Relaxed structures: Sc2Ir3In2

In Sc2Ir3In2, a fraction x of the Sc atoms was replaced by Zr. Every composition used one cell of 14 atoms with 4 of these sites, and the atoms and the lattice relaxed.

Sc2Ir3In2 (Cm), relaxed in r2SCAN:
{"group": "Cm", "cell": {"a": 7.873, "b": 4.542, "c": 7.698, "beta": 109.91}, "sites": [["In", "2a", 0.2431, 0.5, 0.2285], ["In", "2a", 0.2533, 0, 0.7598], ["Ir", "2a", 0.117, 0.5, 0.8509], ["Ir", "2a", 0.1251, 0, 0.3752], ["Ir", "2a", 0.3714, 0.5, 0.6149], ["Sc", "2a", 0.0002, 0, 0.0013], ["Sc", "2a", 0.4891, 0, 0.467]]}

Sc2Ir3In2 (Cm), relaxed in PBEsol:
{"group": "Cm", "cell": {"a": 7.835, "b": 4.52, "c": 7.634, "beta": 110.01}, "sites": [["In", "2a", 0.2428, 0.5, 0.2277], ["In", "2a", 0.2541, 0, 0.7623], ["Ir", "2a", 0.1162, 0.5, 0.8488], ["Ir", "2a", 0.1257, 0, 0.3769], ["Ir", "2a", 0.3715, 0.5, 0.6151], ["Sc", "2a", 0.0002, 0, 0.0015], ["Sc", "2a", 0.4887, 0, 0.4653]]}

ZrSc3Ir6In4 (Pm), relaxed in PBEsol:
{"group": "Pm", "cell": {"a": 7.66, "b": 4.527, "c": 7.835, "beta": 109.99}, "sites": [["In", "1a", 0.2409, 0, 0.7452], ["In", "1a", 0.772, 0, 0.2608], ["In", "1b", 0.2422, 0.5, 0.2491], ["In", "1b", 0.7692, 0.5, 0.7533], ["Ir", "1a", 0.149, 0, 0.38], ["Ir", "1a", 0.3858, 0, 0.1263], ["Ir", "1a", 0.6274, 0, 0.8767], ["Ir", "1b", 0.1477, 0.5, 0.8851], ["Ir", "1b", 0.3819, 0.5, 0.6299], ["Ir", "1b", 0.6232, 0.5, 0.3737], ["Sc", "1a", 0.533, 0, 0.5116], ["Sc", "1b", 0.535, 0.5, 0.011], ["Sc", "1b", 0.9981, 0.5, 0.4993], ["Zr", "1a", 0.9995, 0, 0.9997]]}

ZrScIr3In2 (Pm), relaxed in PBEsol:
{"group": "Pm", "cell": {"a": 7.687, "b": 4.535, "c": 7.84, "beta": 109.7}, "sites": [["In", "1a", 0.2398, 0, 0.7457], ["In", "1a", 0.773, 0, 0.2589], ["In", "1b", 0.2411, 0.5, 0.2474], ["In", "1b", 0.7717, 0.5, 0.7564], ["Ir", "1a", 0.1484, 0, 0.3799], ["Ir", "1a", 0.3885, 0, 0.1266], ["Ir", "1a", 0.6281, 0, 0.8763], ["Ir", "1b", 0.149, 0.5, 0.8848], ["Ir", "1b", 0.3803, 0.5, 0.6296], ["Ir", "1b", 0.6235, 0.5, 0.3754], ["Sc", "1b", 0.5337, 0.5, 0.0108], ["Sc", "1b", 0.9974, 0.5, 0.4994], ["Zr", "1a", 0.0017, 0, 0.0001], ["Zr", "1a", 0.5285, 0, 0.5104]]}

Zr3ScIr6In4 (Pm), relaxed in PBEsol:
{"group": "Pm", "cell": {"a": 7.709, "b": 4.536, "c": 7.847, "beta": 109.76}, "sites": [["In", "1a", 0.2438, 0, 0.7466], ["In", "1a", 0.771, 0, 0.2595], ["In", "1b", 0.2439, 0.5, 0.2489], ["In", "1b", 0.7697, 0.5, 0.7545], ["Ir", "1a", 0.1466, 0, 0.3813], ["Ir", "1a", 0.3817, 0, 0.1277], ["Ir", "1a", 0.6283, 0, 0.8773], ["Ir", "1b", 0.1452, 0.5, 0.8819], ["Ir", "1b", 0.3855, 0.5, 0.6281], ["Ir", "1b", 0.6283, 0.5, 0.3754], ["Sc", "1a", 0.532, 0, 0.5109], ["Zr", "1a", 0.9989, 0, 0.9996], ["Zr", "1b", 0.0013, 0.5, 0.5003], ["Zr", "1b", 0.5287, 0.5, 0.0098]]}

Zr2Ir3In2 (Cm), relaxed in r2SCAN:
{"group": "Cm", "cell": {"a": 7.901, "b": 4.565, "c": 7.802, "beta": 109.71}, "sites": [["In", "2a", 0.248, 0.5, 0.2438], ["In", "2a", 0.2572, 0, 0.7713], ["Ir", "2a", 0.1279, 0, 0.3848], ["Ir", "2a", 0.3765, 0.5, 0.6299], ["Ir", "2a", 0.382, 0, 0.1452], ["Zr", "2a", 0.0003, 0, 0.0008], ["Zr", "2a", 0.0088, 0.5, 0.5265]]}

Zr2Ir3In2 (Cm), relaxed in PBEsol:
{"group": "Cm", "cell": {"a": 7.86, "b": 4.541, "c": 7.742, "beta": 109.76}, "sites": [["In", "2a", 0.2473, 0.5, 0.2419], ["In", "2a", 0.2575, 0, 0.7722], ["Ir", "2a", 0.1279, 0, 0.3848], ["Ir", "2a", 0.3761, 0.5, 0.6285], ["Ir", "2a", 0.3825, 0, 0.1467], ["Zr", "2a", 0.0003, 0, 0.0009], ["Zr", "2a", 0.0091, 0.5, 0.5275]]}
